Relaxed point defects in PmAlO3 (I4/mcm)

Each is one defect in a periodic cell, named by the atoms that it adds and removes. Nearby atoms may have rearranged, and its site needn't be the most stable one. Unless it was free, the lattice is the bulk crystal's, which may come from another functional.

One interstitial H atom (Al4HO12Pm4, net moment 1 μB), relaxed in r2SCAN with the lattice free:
21
Lattice="-5.3466 -0.0144 -0.0336 -0.0143 -5.2975 -0.0005 0.048 0.0008 7.5497" pbc="T T T"
O -3.827 -1.137 0.148
Pm -0.079 -2.536 1.764
O -0.239 -5.292 1.858
O -2.429 -2.691 1.853
Pm -2.591 -0.058 1.851
H -4.072 -3.924 2.462
O -4.185 -1.558 3.528
O -3.707 -4.241 3.83
Al -2.614 -2.644 3.757
O -1.51 -1.123 3.837
Al 0.021 -0.021 3.773
O -1.069 -3.768 3.918
Pm -5.271 -2.644 5.584
O -2.828 -2.535 5.626
O -5.112 -0.134 5.612
Pm -2.631 -0.055 5.679
O -1.494 -4.153 7.35
O -1.127 -1.49 7.399
Al -5.307 -5.284 7.481
O -4.187 -3.767 7.513
Al -2.646 -2.663 7.502
